Relaxed crystal structures

Cs2AgTaS4 (C2), relaxed in r2SCAN+rVV10:
{"group": "C2", "cell": {"a": 7.601, "b": 12.131, "c": 5.939, "beta": 112.87}, "sites": [["Cs", "2a", 0, 0.36, 0], ["Cs", "2b", 0, 0.6497, 0.5], ["Ta", "2a", 0, 0.998, 0], ["Ag", "2b", 0, 0.0055, 0.5], ["S", "4c", 0.1949, 0.109, 0.8862], ["S", "4c", 0.1929, 0.8911, 0.3182]]}

RbAgAl2S4 (I-4), relaxed in r2SCAN+rVV10:
{"group": "I-4", "cell": {"a": 6.468, "c": 8.812}, "sites": [["Al", "2a", 0, 0, 0], ["Al", "2c", 0, 0.5, 0.25], ["Rb", "2b", 0, 0, 0.5], ["Ag", "2d", 0, 0.5, 0.75], ["S", "8g", 0.171, 0.2235, 0.1486]]}

LiAgAl2S4 (I-4), relaxed in r2SCAN+rVV10:
{"group": "I-4", "cell": {"a": 5.63, "c": 10.231}, "sites": [["Al", "2a", 0, 0, 0], ["Al", "2c", 0, 0.5, 0.25], ["Li", "2b", 0, 0, 0.5], ["Ag", "2d", 0, 0.5, 0.75], ["S", "8g", 0.2149, 0.2583, 0.1203]]}

LiAgAl2S4 (Pc), relaxed in r2SCAN+rVV10:
{"group": "Pn", "cell": {"a": 7.9, "b": 6.52, "c": 6.313, "beta": 90.06}, "sites": [["Al", "2a", 0.125, 0.825, 0], ["Al", "2a", 0.3744, 0.3195, -0.0004], ["Li", "2a", 0.6234, 0.8345, -0.0028], ["Ag", "2a", 0.8781, 0.3348, 0.0067], ["S", "2a", 0.1073, 0.8218, 0.3575], ["S", "2a", 0.6446, 0.8491, 0.3805], ["S", "2a", 0.3857, 0.2997, 0.3569], ["S", "2a", 0.862, 0.3465, 0.4059]]}

NaAgAl2S4 (Pc), relaxed in r2SCAN+rVV10:
{"group": "Pn", "cell": {"a": 8.319, "b": 6.575, "c": 6.402, "beta": 89.87}, "sites": [["Al", "2a", 0.125, 0.8132, 0], ["Al", "2a", 0.3745, 0.3192, -0.0019], ["Na", "2a", 0.6203, 0.8235, -0.011], ["Ag", "2a", 0.8825, 0.3267, -0.0053], ["S", "2a", 0.1056, 0.7878, 0.3507], ["S", "2a", 0.6492, 0.8548, 0.4106], ["S", "2a", 0.4026, 0.308, 0.3482], ["S", "2a", 0.8432, 0.3569, 0.3906]]}

LiAgAl2S4 (P21), relaxed in r2SCAN+rVV10:
{"group": "P2_1", "cell": {"a": 7.902, "b": 6.319, "c": 6.518, "beta": 89.73}, "sites": [["Al", "2a", 0.1265, -0.0008, 0.0706], ["Al", "2a", 0.3744, 0, 0.5755], ["Li", "2a", 0.6189, -0.0016, 0.0812], ["Ag", "2a", 0.8661, 0.0053, 0.5931], ["S", "2a", 0.1156, 0.3556, 0.0445], ["S", "2a", 0.6402, 0.3832, 0.097], ["S", "2a", 0.3965, 0.3572, 0.5754], ["S", "2a", 0.8601, 0.4054, 0.5958]]}

LiAgIn2S4 (Pc), relaxed in r2SCAN+rVV10:
{"group": "Pn", "cell": {"a": 8.155, "b": 6.94, "c": 6.607, "beta": 90.01}, "sites": [["In", "2a", 0.125, 0.832, 0], ["In", "2a", 0.3742, 0.3271, -0.0007], ["Li", "2a", 0.6241, 0.8356, -0.0017], ["Ag", "2a", 0.8766, 0.3372, 0.0041], ["S", "2a", 0.122, 0.8374, 0.3744], ["S", "2a", 0.6288, 0.8361, 0.3648], ["S", "2a", 0.3705, 0.3167, 0.3738], ["S", "2a", 0.878, 0.3335, 0.3885]]}
